Relaxed point defects in SrAl12O19 (P63/mmc)

Each is one defect in a periodic cell, named by the atoms that it adds and removes. Nearby atoms may have rearranged, and its site needn't be the most stable one. Unless it was free, the lattice is the bulk crystal's, which may come from another functional.

One interstitial Ag atom (AgAl72O114Sr6), relaxed in r2SCAN with the lattice free:
193
Lattice="-8.3529 -4.8483 0.0051 8.3529 -4.8484 0.0051 0 -0.0232 22.2688" pbc="T T T"
Al 0.002 -9.683 0.018
Al -2.783 -4.835 0.013
Al 2.786 -4.833 0.005
Al -2.781 -8.065 0.639
Al 2.786 -8.063 0.64
Al 0 -3.217 0.634
O -1.296 -8.93 1.111
O 1.303 -8.931 1.114
O -2.783 -6.343 1.108
O 2.786 -6.34 1.101
O -4.084 -4.083 1.108
O -1.485 -4.081 1.106
O 1.486 -4.08 1.102
O 4.086 -4.08 1.102
O 0.002 -1.494 1.103
O -5.567 -6.453 1.193
O 0.003 -6.454 1.188
O 5.569 -6.454 1.188
Al 0.004 -8.062 2.406
Al -6.949 -5.653 2.404
Al -4.184 -5.653 2.404
Al -1.38 -5.655 2.404
Al 1.384 -5.652 2.401
Al 4.188 -5.652 2.401
Al 6.953 -5.655 2.404
Al -2.784 -3.213 2.401
Al 2.786 -3.214 2.395
O 0.001 -9.686 3.21
O 0.001 -4.855 3.25
O 5.571 -4.855 3.25
O -2.782 -4.837 3.204
O 2.786 -4.835 3.196
O -1.404 -2.407 3.247
O 1.407 -2.405 3.246
O -4.188 -7.253 3.251
O -1.376 -7.256 3.252
O 1.385 -7.252 3.251
O 4.188 -7.252 3.251
O -5.567 -4.856 3.26
Al -2.783 -8.073 4.22
Al 2.786 -8.067 4.225
Al 0.002 -3.224 4.215
O -1.516 -8.806 5.526
O 1.493 -8.785 5.521
O -2.767 -6.588 5.521
O 2.786 -6.573 5.54
Sr -5.567 -6.463 5.468
Sr 0.009 -6.461 5.504
Sr 5.563 -6.461 5.504
O -1.264 -3.958 5.521
O 1.267 -3.957 5.51
O 4.305 -3.957 5.51
O -4.274 -3.937 5.516
O -0.014 -1.739 5.516
Al -0.01 -9.687 5.761
Al -2.77 -4.838 5.756
Al 2.786 -4.814 5.777
Al -2.763 -8.08 6.842
Al 2.786 -8.048 6.849
Al -0.017 -3.232 6.837
O -4.177 -7.255 7.731
O -5.567 -4.866 7.66
O -2.724 -4.866 7.683
O 8.296 -4.866 7.683
O 2.786 -4.752 7.665
O 1.396 -2.406 7.726
O -1.339 -7.277 7.782
O 1.382 -7.25 7.79
O 4.19 -7.25 7.79
O 0.01 -4.868 7.781
O 5.562 -4.868 7.781
O -1.442 -2.428 7.777
Al -6.962 -5.657 8.525
Al -4.171 -5.657 8.525
Al 1.398 -5.627 8.636
Al 4.174 -5.627 8.636
Al 0.027 -8.082 8.679
Al -1.338 -5.695 8.684
Al -2.808 -3.234 8.674
Al 2.786 -3.151 8.674
Al -1.443 -0.847 8.679
O -5.567 -6.379 9.661
O 0.05 -6.479 9.85
O 5.523 -6.479 9.85
O 2.786 -5.906 9.761
O -7.231 -4.331 9.808
O -3.902 -4.331 9.808
O -2.647 -6.399 9.942
O -1.426 -4.124 9.945
O 6.998 -4.124 9.945
O -0.134 -1.551 9.937
O 1.488 -3.923 9.955
O 4.084 -3.923 9.955
Al -2.777 -8.054 10.521
Al -0.004 -3.205 10.516
Ag 2.786 -7.744 10.573
Al -5.567 -5.156 10.909
Al -2.697 -4.902 11.053
Al 8.269 -4.902 11.053
Al 2.786 -4.698 11.082
Al -2.86 -1.676 11.645
Al 0.079 -6.524 11.65
O -6.909 -5.636 12.164
O -4.224 -5.636 12.164
O 0.005 -8.236 12.26
O -1.453 -5.665 12.257
O 1.479 -5.593 12.279
O 4.093 -5.593 12.279
O -2.786 -3.388 12.255
O -1.327 -0.816 12.252
O -2.762 -8.092 12.386
O 2.786 -3.384 12.378
O -0.019 -3.244 12.381
O 2.786 -8.081 12.783
Al 2.786 -1.718 13.116
Al -2.685 -6.517 13.511
Al -1.381 -4.062 13.527
Al 1.374 -4.136 13.518
Al 4.198 -4.136 13.518
Al 6.954 -4.062 13.527
Al -0.095 -1.669 13.506
Al 1.372 -8.828 13.607
Al -4.153 -3.98 13.602
Al 2.786 -6.506 13.664
O -4.245 -7.244 14.322
O -2.791 -4.904 14.315
O 1.464 -2.396 14.317
O 0.01 -0.056 14.31
O -5.567 -5.057 14.384
O 2.786 -4.876 14.446
O -1.412 -7.326 14.484
O -0.008 -4.824 14.479
O 5.58 -4.824 14.479
O -1.369 -2.477 14.479
O 1.374 -7.292 14.591
O -4.155 -2.444 14.586
Al -0.027 -6.462 15.433
Al 5.599 -6.462 15.433
Al -5.567 -6.471 15.614
Sr -2.734 -8.117 16.692
Sr 2.786 -8.031 16.744
Sr -0.047 -3.269 16.687
O -0.023 -7.971 16.8
O -4.288 -5.741 16.783
O -1.29 -5.745 16.765
O 1.262 -5.721 16.788
O 4.31 -5.721 16.788
O -2.758 -3.123 16.795
O 2.786 -3.099 16.757
O -1.491 -0.896 16.76
O 1.507 -0.893 16.778
Al 2.786 -4.857 16.995
Al 0.002 -9.709 17.082
Al -2.782 -4.86 17.077
Al -5.567 -6.472 18.148
Al 0 -6.475 18.077
Al 5.572 -6.475 18.077
O 0.006 -9.709 18.981
O -4.149 -7.295 19.01
O -1.414 -7.292 19.012
O 1.42 -7.297 19.004
O 4.152 -7.297 19.004
O -2.787 -4.861 18.976
O 2.786 -4.851 18.953
O -5.567 -4.823 19.007
O -0.008 -4.825 18.997
O 5.58 -4.825 18.997
O -1.367 -2.444 19.007
O 1.368 -2.447 19.004
Al -1.415 -8.878 19.908
Al 1.418 -8.874 19.915
Al -2.779 -6.502 19.912
Al 2.786 -6.492 19.894
Al -4.199 -4.026 19.91
Al -1.366 -4.03 19.903
Al 1.368 -4.039 19.89
Al 4.204 -4.039 19.89
Al -0.002 -1.654 19.907
O 0.004 -8.206 21.107
O -2.782 -8.088 21.068
O 2.786 -8.085 21.068
O -7.056 -5.607 21.105
O -4.077 -5.607 21.105
O -1.49 -5.605 21.105
O 1.493 -5.605 21.094
O 4.08 -5.605 21.094
O 7.062 -5.605 21.105
O -2.785 -3.357 21.102
O 2.786 -3.358 21.096
O 0.001 -3.239 21.062
Al -5.567 -6.479 21.667
Al 0.003 -6.473 21.661
Al 5.569 -6.473 21.661

F in place of one O atom (Al72FO113Sr6, charge -1), loosely relaxed in r2SCAN:
192
Lattice="8.3579 4.8255 0 0 9.6509 0 0 0 21.923" pbc="T T T"
Al 2.786 4.816 0.006
Al -0.001 9.647 0.002
Al 5.574 9.647 0.002
Al 0.004 6.425 0.613
Al 5.575 6.426 0.613
Al 2.789 11.256 0.603
O 1.492 5.567 1.148
O 4.088 5.567 1.146
O 7.063 5.57 1.146
O 0.003 8.145 1.141
O 5.579 8.146 1.142
O 1.308 10.398 1.148
O 4.273 10.398 1.15
O 6.874 10.395 1.148
O 0.015 3.209 1.219
O 2.79 3.317 1.153
O 2.79 8.031 1.199
O 5.567 12.861 1.22
Al 0.017 1.621 2.394
Al 1.394 4.015 2.397
Al 4.193 4.017 2.396
Al 6.964 4.023 2.387
Al 2.794 6.437 2.387
Al 1.398 8.817 2.365
Al 4.189 8.817 2.365
Al 6.984 8.847 2.389
Al 5.572 11.271 2.393
O 2.795 9.575 3.25
O 0.02 9.653 3.243
O 5.57 9.652 3.248
O 1.405 2.422 3.293
O 4.188 2.424 3.291
O 0.009 4.803 3.269
O 2.794 4.824 3.26
O 5.583 4.802 3.269
O 1.417 7.24 3.253
O 4.173 7.241 3.253
O 7 7.256 3.259
O 6.948 12.082 3.259
Al 2.801 11.147 4.114
Al 0.004 6.449 4.176
Al 5.591 6.449 4.176
O 1.574 0.943 5.489
F 2.812 3.245 5.481
O 1.271 5.736 5.49
O 4.34 5.737 5.477
O 6.882 5.735 5.483
O 0.03 7.944 5.485
O 5.588 7.935 5.489
Sr 2.8 8.061 5.457
Sr 8.3 8.075 5.469
O 4.045 10.599 5.493
O 7.1 10.554 5.475
Sr 5.669 12.904 5.459
Al 0.044 0.044 5.682
Al 2.808 4.991 5.731
Al 5.578 9.691 5.665
Al 0.019 6.465 6.795
Al 5.614 6.461 6.794
Al 2.801 11.156 6.882
O 1.398 2.454 7.634
O 2.803 4.876 7.607
O 5.61 9.648 7.616
O 0.041 9.671 7.643
O 4.19 2.434 7.673
O 0.017 4.814 7.687
O 5.588 4.822 7.652
O 4.18 7.245 7.7
O 1.436 7.276 7.701
O 7.039 7.259 7.693
O 2.811 9.557 7.675
O 6.962 12.085 7.659
Al 0.071 1.642 8.622
Al 1.386 4.035 8.568
Al 4.221 4.029 8.584
Al 6.975 4.033 8.551
Al 2.792 6.482 8.609
Al 4.204 8.811 8.587
Al 7.01 8.834 8.589
Al 1.443 8.861 8.648
Al 5.591 11.29 8.579
O 5.678 3.282 9.624
O 2.707 3.461 9.703
O 4.345 10.258 9.708
O 0.018 3.231 9.75
O 1.487 5.627 9.795
O 4.09 5.584 9.8
O 7.095 5.589 9.785
O 2.806 8.029 9.772
O 5.626 8.118 9.795
O 0.028 8.169 9.79
O 1.333 10.416 9.805
O 6.886 10.395 9.797
Al 5.597 6.406 10.351
Al 8.35 11.285 10.352
Al 3.166 11.476 10.522
Al 8.351 4.821 10.962
Al 2.769 4.853 10.963
Al 5.594 9.618 10.962
Al 5.219 12.659 11.428
Al 0.01 3.177 11.575
Al 2.76 8.06 11.59
O 1.476 4.069 12.097
O 2.73 6.347 12.106
O 8.318 6.295 12.11
O 6.87 8.831 12.1
O 1.255 8.877 12.111
O 4.269 8.887 12.098
O 7.011 13.695 12.083
O 4.016 4.219 12.19
O 5.551 6.434 12.15
O 5.668 11.011 12.191
O 8.353 11.234 12.151
O 2.664 11.183 12.273
Al 2.758 3.181 13.338
Al 1.349 5.643 13.33
Al 6.902 5.587 13.296
Al 5.568 7.989 13.329
Al 4.141 10.44 13.339
Al 8.294 12.828 13.296
Al 4.169 5.632 13.358
Al 1.38 10.443 13.369
Al 6.969 10.437 13.358
O 1.384 2.392 14.247
O 1.33 7.22 14.214
O 4.176 7.216 14.211
O 6.922 7.185 14.215
O 2.769 9.644 14.246
O 8.342 9.651 14.212
O 4.15 12.041 14.2
O 6.985 12.02 14.249
O 2.737 4.825 14.285
O 5.549 4.856 14.25
O 5.554 9.6 14.284
O 8.326 14.453 14.257
Al 2.754 8.02 15.138
Al 8.329 8.017 15.138
Al 5.557 12.853 15.124
Al 2.759 4.808 16.236
Al 5.55 9.627 16.236
Al 8.333 14.456 16.23
O 1.246 3.938 16.447
O 4.274 3.929 16.433
O 2.763 6.558 16.434
O 8.334 6.552 16.44
O 1.489 8.759 16.44
O 4.039 8.752 16.446
O 7.067 8.755 16.434
O 5.544 11.377 16.434
O 6.821 13.583 16.44
Sr 5.558 6.412 16.458
Sr 2.77 11.244 16.468
Sr 8.338 11.248 16.458
Al 2.775 8.029 17.74
Al 8.346 8.03 17.741
Al 5.557 12.853 17.735
O 1.401 2.392 18.682
O 2.777 4.814 18.707
O 5.562 4.832 18.681
O 1.37 7.219 18.686
O 4.185 7.218 18.687
O 6.941 7.218 18.685
O 5.565 9.64 18.709
O 2.778 9.658 18.683
O 8.349 9.658 18.685
O 4.155 12.043 18.683
O 6.972 12.043 18.681
O 8.348 14.465 18.71
Al 2.779 3.196 19.54
Al 1.376 5.624 19.541
Al 4.181 5.623 19.541
Al 6.946 5.624 19.54
Al 5.565 8.021 19.542
Al 1.394 10.45 19.54
Al 4.163 10.45 19.54
Al 6.968 10.451 19.541
Al 8.349 12.846 19.541
O 5.568 6.424 20.735
O 2.783 11.251 20.731
O 8.354 11.251 20.735
O 1.486 4.065 20.812
O 4.081 4.065 20.811
O 2.782 6.313 20.809
O 8.355 6.319 20.812
O 1.295 8.895 20.809
O 4.271 8.895 20.81
O 6.87 8.893 20.813
O 5.569 11.144 20.812
O 7.054 13.719 20.812
Al -0.001 3.209 21.318
Al 2.784 8.032 21.302
Al 5.568 12.86 21.318

F in place of one O atom (Al72FO113Sr6, atomic moments summing to 0.5 μB), loosely relaxed in r2SCAN:
192
Lattice="8.3579 4.8255 0 0 9.6509 0 0 0 21.923" pbc="T T T"
Al 2.786 4.814 0.005
Al 5.574 9.646 0.002
Al 8.357 14.472 0.002
Al 0.003 6.423 0.611
Al 5.574 6.424 0.611
Al 2.789 11.254 0.601
O 4.088 5.564 1.15
O 0.001 8.144 1.145
O 5.577 8.145 1.146
O 0.013 3.208 1.223
O 2.789 3.315 1.156
O 1.49 5.564 1.15
O 7.063 5.569 1.151
O 2.79 8.028 1.201
O 1.306 10.396 1.151
O 4.273 10.396 1.153
O 6.873 10.393 1.152
O 5.566 12.859 1.222
Al 0.015 1.618 2.392
Al 1.394 4.014 2.397
Al 4.191 4.015 2.396
Al 6.962 4.021 2.387
Al 2.792 6.432 2.386
Al 1.395 8.814 2.362
Al 4.188 8.814 2.363
Al 6.981 8.846 2.388
Al 5.57 11.269 2.392
O 1.401 2.421 3.298
O 4.185 2.421 3.296
O 0.007 4.799 3.274
O 2.793 4.821 3.273
O 5.58 4.8 3.274
O 1.417 7.239 3.258
O 4.169 7.239 3.259
O 6.999 7.254 3.263
O 2.793 9.57 3.252
O 0.019 9.651 3.256
O 5.567 9.651 3.262
O 6.946 12.08 3.263
Al 2.797 11.143 4.106
Al 0.002 6.446 4.173
Al 5.589 6.446 4.173
Sr 2.797 8.057 5.439
Sr 8.291 8.077 5.448
Sr 5.669 12.906 5.441
O 1.566 0.945 5.496
F 2.804 3.239 5.5
O 1.267 5.733 5.498
O 4.339 5.732 5.493
O 6.876 5.733 5.495
O 0.026 7.939 5.496
O 5.581 7.932 5.495
O 4.04 10.597 5.496
O 7.095 10.557 5.488
Al 5.573 9.687 5.632
Al 0.038 0.04 5.655
Al 2.804 4.986 5.719
Al 0.013 6.463 6.79
Al 5.609 6.462 6.79
Al 2.8 11.154 6.865
O 2.802 4.86 7.621
O 5.594 9.655 7.63
O 1.406 2.45 7.656
O 4.188 2.434 7.679
O 0.018 4.815 7.7
O 5.59 4.822 7.681
O 4.18 7.246 7.715
O 1.431 7.265 7.715
O 7.028 7.261 7.707
O 2.81 9.57 7.698
O 0.045 9.674 7.663
O 6.962 12.089 7.688
Al 0.057 1.649 8.606
Al 1.388 4.03 8.577
Al 4.217 4.027 8.578
Al 6.969 4.031 8.565
Al 2.797 6.476 8.606
Al 1.439 8.846 8.631
Al 4.2 8.819 8.594
Al 7.004 8.844 8.583
Al 5.587 11.287 8.57
O 5.631 3.253 9.673
O 2.745 3.418 9.739
O 4.328 10.315 9.745
O 0.018 3.228 9.762
O 1.496 5.605 9.798
O 4.088 5.578 9.804
O 7.099 5.586 9.791
O 2.803 8.034 9.782
O 5.61 8.136 9.799
O 0.027 8.176 9.797
O 1.367 10.438 9.83
O 6.879 10.399 9.801
Al 5.593 6.418 10.339
Al -0.001 6.452 10.339
Al 2.983 11.372 10.437
Al 2.772 4.844 10.963
Al 8.354 4.824 10.962
Al 5.588 9.626 10.961
Al 5.383 12.755 11.501
Al 0.001 3.19 11.589
Al 2.766 8.049 11.603
O 1.481 4.069 12.093
O 2.749 6.329 12.103
O 8.324 6.293 12.104
O 5.555 6.43 12.139
O 1.255 8.885 12.105
O 4.271 8.893 12.094
O 6.863 8.86 12.097
O 5.62 11.056 12.15
O 8.351 11.24 12.139
O 6.991 13.685 12.061
O 4.03 4.158 12.151
O 2.713 11.212 12.232
Al 2.763 3.185 13.35
Al 1.354 5.635 13.337
Al 4.172 5.627 13.349
Al 6.907 5.605 13.314
Al 5.562 7.998 13.335
Al 4.144 10.443 13.349
Al 6.965 10.445 13.347
Al 8.311 12.824 13.314
Al 1.389 10.448 13.359
O 1.383 2.392 14.221
O 5.549 4.843 14.222
O 1.345 7.22 14.2
O 4.175 7.217 14.197
O 6.928 7.198 14.2
O 2.768 9.644 14.22
O 8.341 9.651 14.198
O 4.153 12.043 14.196
O 6.973 12.028 14.221
O 8.326 14.454 14.239
O 2.751 4.821 14.27
O 5.556 9.616 14.268
Al 2.762 8.023 15.144
Al 8.333 8.023 15.144
Al 5.558 12.854 15.138
Al 8.338 14.458 16.25
Al 2.767 4.81 16.266
Al 5.555 9.632 16.261
O 1.251 3.937 16.434
O 4.282 3.933 16.428
O 2.768 6.561 16.428
O 8.339 6.555 16.428
O 1.495 8.762 16.428
O 4.041 8.757 16.434
O 7.071 8.759 16.428
O 5.553 11.382 16.427
O 6.826 13.585 16.43
Sr 5.561 6.416 16.48
Sr 2.773 11.244 16.488
Sr 8.343 11.247 16.48
Al 2.777 8.03 17.743
Al 8.349 8.03 17.743
Al 5.561 12.854 17.741
O 1.403 2.392 18.677
O 2.78 4.814 18.694
O 5.565 4.833 18.678
O 1.371 7.219 18.681
O 4.188 7.218 18.681
O 6.943 7.218 18.68
O 5.567 9.64 18.697
O 2.78 9.658 18.679
O 8.352 9.659 18.68
O 4.156 12.043 18.679
O 6.974 12.044 18.678
O 8.35 14.466 18.7
Al 2.78 3.197 19.539
Al 1.379 5.624 19.54
Al 4.181 5.623 19.54
Al 6.949 5.624 19.54
Al 5.567 8.022 19.541
Al 1.395 10.449 19.539
Al 4.166 10.449 19.539
Al 6.969 10.45 19.54
Al 8.351 12.848 19.54
O 5.568 6.424 20.731
O 8.355 11.25 20.731
O 2.784 11.25 20.727
O 1.486 4.065 20.808
O 4.081 4.064 20.807
O 2.783 6.312 20.805
O 8.356 6.318 20.809
O 1.296 8.894 20.806
O 4.273 8.894 20.807
O 6.87 8.893 20.81
O 5.569 11.143 20.809
O 7.055 13.718 20.81
Al 0 3.209 21.319
Al 2.784 8.031 21.303
Al 5.569 12.86 21.319

F in place of one O atom (Al72FO113Sr6, charge +1), loosely relaxed in r2SCAN:
192
Lattice="8.3579 4.8255 0 0 9.6509 0 0 0 21.923" pbc="T T T"
Al 2.794 1.613 0.613
Al 0.001 6.424 0.612
Al 5.564 6.438 0.612
O 1.284 0.741 1.142
O 2.783 3.332 1.144
O 1.495 5.575 1.145
O 4.082 5.569 1.144
O 7.075 5.566 1.142
O 0 8.168 1.142
O 5.576 8.157 1.145
O 4.278 10.394 1.145
O 6.864 10.4 1.144
O 0 3.229 1.164
O 5.561 3.211 1.164
O 2.797 8.036 1.164
Al 0.001 1.702 2.27
Al 6.884 3.974 2.27
Al 1.474 8.8 2.27
Al 1.388 4.026 2.388
Al 4.178 4.014 2.388
Al 2.793 6.436 2.388
Al 4.181 8.84 2.388
Al 6.971 8.851 2.388
Al 5.566 11.262 2.388
O 1.359 2.403 3.227
O 5.598 4.801 3.227
O 7 7.229 3.227
O 1.403 7.272 3.227
O 2.761 9.625 3.227
F 0.001 9.65 3.168
O 6.957 12.098 3.227
O 4.199 2.424 3.252
O 0.001 4.803 3.252
O 2.786 4.826 3.283
O 4.16 7.249 3.252
O 5.573 9.651 3.283
Al 2.774 1.601 4.183
Al 0.001 6.448 4.184
Al 5.585 6.427 4.183
O 1.486 0.858 5.498
O 2.762 3.063 5.479
Sr -0.001 3.197 5.464
Sr 5.589 3.229 5.463
Al 2.787 4.825 5.546
O 1.274 5.728 5.479
O 4.324 5.685 5.479
O 6.873 5.684 5.498
O 0.001 7.936 5.498
O 5.598 7.89 5.479
Sr 2.768 8.054 5.464
Al 5.571 9.651 5.547
O 4.034 10.511 5.48
O 7.085 10.553 5.479
Al 0 0 5.879
Al 2.786 1.609 6.793
Al 0 6.434 6.792
Al 5.573 6.433 6.792
O 0.001 0 7.726
O 1.368 2.415 7.724
O 4.204 2.427 7.704
O 0 4.797 7.704
O 2.786 4.826 7.663
O 5.583 4.803 7.724
O 6.99 7.24 7.724
O 1.407 7.258 7.724
O 4.155 7.253 7.703
O 2.776 9.628 7.724
O 5.573 9.651 7.662
O 6.951 12.084 7.724
Al 0 1.645 8.636
Al 1.38 4.014 8.579
Al 4.192 4.014 8.578
Al 6.933 4.002 8.636
Al 2.787 6.449 8.578
Al 1.425 8.828 8.636
Al 4.167 8.839 8.578
Al 6.979 8.839 8.579
Al 5.572 11.274 8.579
O 1.293 0.746 9.835
O 0 3.217 9.783
O 5.572 3.217 9.783
O 2.789 3.335 9.811
O 1.494 5.568 9.81
O 4.076 5.573 9.811
O 7.066 5.571 9.834
O 2.786 8.042 9.783
O 0 8.158 9.834
O 5.569 8.16 9.81
O 4.283 10.398 9.81
O 6.864 10.394 9.811
Al 2.793 1.612 10.341
Al 0 6.426 10.341
Al 5.566 6.438 10.341
Al 0 0 10.984
Al 2.786 4.825 10.962
Al 5.572 9.651 10.962
Al 0 3.217 11.603
Al 5.571 3.216 11.603
Al 2.787 8.042 11.603
O 0 1.492 12.109
O 2.789 1.61 12.147
O 1.495 4.079 12.099
O 4.077 4.081 12.099
O 7.065 4.079 12.109
O 2.785 6.316 12.099
O 0 6.431 12.147
O 5.57 6.435 12.147
O 1.292 8.905 12.109
O 4.28 8.906 12.099
O 6.862 8.905 12.099
O 5.573 11.141 12.099
Al 2.787 3.202 13.345
Al 1.38 5.636 13.345
Al 4.191 5.638 13.345
Al 6.949 5.639 13.35
Al 5.571 8.028 13.345
Al 4.167 10.463 13.345
Al 6.978 10.462 13.345
Al 1.408 0.813 13.35
Al 0 8.025 13.35
O 0 0 14.248
O 1.412 2.403 14.208
O 4.163 2.404 14.204
O 0 4.844 14.204
O 2.786 4.826 14.243
O 5.57 4.847 14.208
O 1.375 7.226 14.208
O 4.195 7.229 14.204
O 6.945 7.229 14.208
O 2.787 9.672 14.208
O 5.572 9.651 14.243
O 6.983 12.051 14.208
Al 0 3.218 15.139
Al 5.571 3.216 15.14
Al 2.786 8.042 15.139
Al 0 0 16.393
O -0.001 1.754 16.437
O 1.266 3.95 16.438
O 4.305 3.948 16.438
O 6.839 3.949 16.437
Al 2.786 4.826 16.413
Sr 0.001 6.432 16.439
Sr 5.572 6.435 16.439
O 2.786 6.58 16.438
O 1.519 8.774 16.437
O 4.053 8.773 16.438
O 7.092 8.774 16.438
Al 5.572 9.651 16.413
Sr 2.788 11.26 16.439
O 5.57 11.405 16.438
Al 0 3.218 17.734
Al 5.572 3.217 17.734
Al 2.786 8.042 17.734
O 0 0 18.65
O 2.786 4.826 18.641
O 5.572 9.651 18.641
O 1.41 2.404 18.675
O 4.163 2.404 18.677
O 0 4.844 18.677
O 5.571 4.844 18.675
O 1.378 7.228 18.675
O 4.195 7.229 18.677
O 6.949 7.23 18.675
O 2.787 9.67 18.675
O 6.981 12.054 18.675
Al 1.406 0.812 19.525
Al 2.786 3.206 19.529
Al 1.383 5.635 19.529
Al 4.189 5.635 19.528
Al 6.952 5.637 19.525
Al 0 8.027 19.525
Al 5.572 8.032 19.529
Al 4.17 10.461 19.529
Al 6.975 10.461 19.529
O 2.784 1.607 20.734
O 0.001 6.437 20.734
O 5.575 6.432 20.734
O 0 1.496 20.785
O 1.496 4.083 20.781
O 4.075 4.08 20.781
O 7.063 4.078 20.784
O 2.789 6.314 20.781
O 1.295 8.903 20.785
O 4.284 8.905 20.781
O 6.862 8.909 20.781
O 5.57 11.14 20.781
Al 0 3.227 21.26
Al 5.564 3.213 21.26
Al 2.794 8.038 21.26
Al 0 0 21.887
Al 2.786 4.825 21.916
Al 5.572 9.651 21.916

F in place of one O atom (Al72FO113Sr6, charge +1), relaxed in HSE06:
192
Lattice="8.3579 4.8255 0 0 9.6509 0 0 0 21.923" pbc="T T T"
Al -0.001 0.001 -0.001
Al 2.786 4.819 0.005
Al 5.573 9.652 -0.001
Al 2.786 1.61 0.61
Al 0.002 6.427 0.621
Al 5.571 6.427 0.621
O 0.01 3.212 1.209
O 5.562 3.212 1.209
O 2.786 3.328 1.168
O 1.495 5.564 1.162
O 4.078 5.564 1.161
O 7.064 5.569 1.155
O 2.786 8.032 1.188
O 5.574 8.153 1.15
O 1.299 10.399 1.156
O 4.273 10.398 1.156
O 6.867 10.395 1.154
O 8.357 12.979 1.15
Al 0.009 1.625 2.387
Al 1.382 4.014 2.395
Al 4.191 4.013 2.395
Al 6.953 4.02 2.384
Al 2.786 6.443 2.382
Al 1.395 8.815 2.361
Al 4.179 8.815 2.361
Al 6.978 8.846 2.384
Al 5.564 11.275 2.387
O 2.786 9.571 3.246
O 1.394 2.422 3.288
O 4.179 2.422 3.289
O 2.787 4.826 3.329
O 5.575 4.8 3.267
O 1.411 7.241 3.253
O 4.161 7.241 3.253
O 6.993 7.256 3.256
O 8.356 9.625 3.267
O 0.013 9.655 3.291
O 5.56 9.654 3.29
O 6.937 12.082 3.255
Al 2.786 11.143 4.101
Al 5.583 6.447 4.169
Al 8.347 11.272 4.169
Al 0.021 0.031 5.476
O 1.553 0.934 5.48
F 2.785 3.212 5.48
Al 2.786 4.97 5.476
O 1.244 5.726 5.48
O 4.329 5.725 5.48
O 6.857 5.731 5.479
O 0.005 7.927 5.48
O 5.566 7.926 5.48
Sr 2.786 8.052 5.481
Sr 8.265 8.074 5.481
Al 5.551 9.682 5.48
O 4.019 10.586 5.48
O 7.073 10.554 5.48
Sr 5.664 12.9 5.481
Al 5.583 6.447 6.791
Al 8.348 11.273 6.791
Al 2.786 11.143 6.859
O 2.786 4.826 7.632
O 1.394 2.422 7.672
O 4.179 2.422 7.671
O 5.575 4.8 7.693
O 1.411 7.241 7.707
O 4.161 7.24 7.707
O 6.993 7.256 7.705
O 2.786 9.571 7.714
O 8.356 9.625 7.693
O 0.013 9.654 7.671
O 5.56 9.654 7.67
O 6.937 12.082 7.705
Al 0.009 1.624 8.573
Al 1.382 4.014 8.565
Al 4.191 4.014 8.565
Al 6.953 4.021 8.576
Al 2.786 6.442 8.578
Al 1.394 8.815 8.599
Al 4.179 8.815 8.599
Al 6.978 8.846 8.576
Al 5.564 11.275 8.573
O 0.01 3.212 9.752
O 5.562 3.212 9.752
O 2.786 3.328 9.793
O 1.494 5.564 9.799
O 4.079 5.565 9.799
O 7.064 5.569 9.806
O 2.786 8.031 9.772
O 5.574 8.153 9.81
O 1.3 10.399 9.805
O 4.273 10.398 9.804
O 6.867 10.395 9.806
O 8.357 12.978 9.811
Al 0.002 6.427 10.339
Al 5.571 6.427 10.339
Al 2.786 1.61 10.35
Al -0.001 0.001 10.961
Al 2.786 4.819 10.955
Al 5.573 9.652 10.961
Al 0.001 3.214 11.579
Al 2.786 8.038 11.593
Al 5.571 12.866 11.579
O 0 1.493 12.086
O 1.493 4.073 12.083
O 4.079 4.074 12.084
O 2.786 6.313 12.086
O 0.003 6.43 12.141
O 5.571 6.43 12.141
O 1.293 8.904 12.088
O 4.279 8.903 12.088
O 6.867 8.901 12.085
O 5.573 11.144 12.086
O 2.787 11.259 12.147
O 7.062 13.727 12.085
Al 2.786 3.2 13.345
Al 1.382 5.634 13.342
Al 4.19 5.634 13.343
Al 6.951 5.634 13.343
Al 0 8.026 13.343
Al 5.572 8.026 13.343
Al 1.404 10.46 13.346
Al 4.168 10.46 13.346
Al 6.979 10.46 13.344
O 1.41 2.401 14.202
O 0.001 4.843 14.2
O 2.786 4.823 14.227
O 5.571 4.843 14.2
O 1.377 7.226 14.199
O 4.195 7.226 14.199
O 6.947 7.226 14.2
O 5.573 9.649 14.227
O 2.786 9.668 14.202
O 4.162 12.052 14.202
O 6.983 12.051 14.2
O 8.356 14.474 14.227
Al 0 3.215 15.139
Al 2.786 8.04 15.139
Al 5.573 12.866 15.139
O -0.001 1.75 16.442
O 1.269 3.948 16.442
O 4.305 3.947 16.442
Al 2.787 4.823 16.442
Sr 0.002 6.431 16.442
Sr 5.573 6.431 16.442
O 2.786 6.575 16.442
O 1.518 8.772 16.442
O 4.055 8.772 16.442
O 7.091 8.772 16.442
Al 0 9.648 16.442
Al 5.573 9.648 16.442
Sr 2.788 11.257 16.442
O 5.573 11.401 16.442
O 6.84 13.598 16.442
Al 0 3.215 17.744
Al 2.786 8.04 17.744
Al 5.573 12.866 17.744
O 1.41 2.4 18.681
O 0.001 4.842 18.683
O 2.786 4.822 18.656
O 5.571 4.842 18.683
O 1.377 7.226 18.684
O 4.195 7.226 18.684
O 6.947 7.226 18.683
O 5.573 9.648 18.656
O 2.786 9.668 18.682
O 4.162 12.051 18.681
O 6.983 12.051 18.683
O 8.356 14.474 18.656
Al 2.786 3.2 19.538
Al 1.381 5.634 19.541
Al 4.19 5.633 19.541
Al 6.951 5.634 19.54
Al 0 8.026 19.54
Al 5.572 8.026 19.54
Al 1.404 10.46 19.537
Al 4.168 10.46 19.537
Al 6.978 10.459 19.54
O 0.003 6.43 20.743
O 5.57 6.43 20.743
O 2.786 11.259 20.736
O 0 1.493 20.797
O 1.493 4.073 20.8
O 4.079 4.073 20.8
O 2.786 6.313 20.797
O 1.293 8.904 20.795
O 4.279 8.903 20.795
O 6.867 8.901 20.798
O 5.572 11.144 20.797
O 7.062 13.726 20.799
Al 0.001 3.214 21.304
Al 2.786 8.038 21.29
Al 5.571 12.865 21.304
